Relaxed crystal structures

Ag2InBSe4 (P1), no spin, relaxed in r2SCAN+rVV10:
{"group": "P1", "cell": {"a": 5.964, "b": 5.856, "c": 6.755, "alpha": 116.85, "beta": 115.83, "gamma": 90.73}, "sites": [["Ag", "1a", 0, 0, 0], ["Ag", "1a", 0.2319, 0.6209, 0.4637], ["In", "1a", 0.4503, 0.4428, 0.9719], ["B", "1a", 0.7124, 0.1835, 0.4835], ["Se", "1a", 0.027, 0.0643, 0.66], ["Se", "1a", 0.3852, 0.8745, 0.2731], ["Se", "1a", 0.6542, 0.5189, 0.7283], ["Se", "1a", 0.7861, 0.2831, 0.254]]}
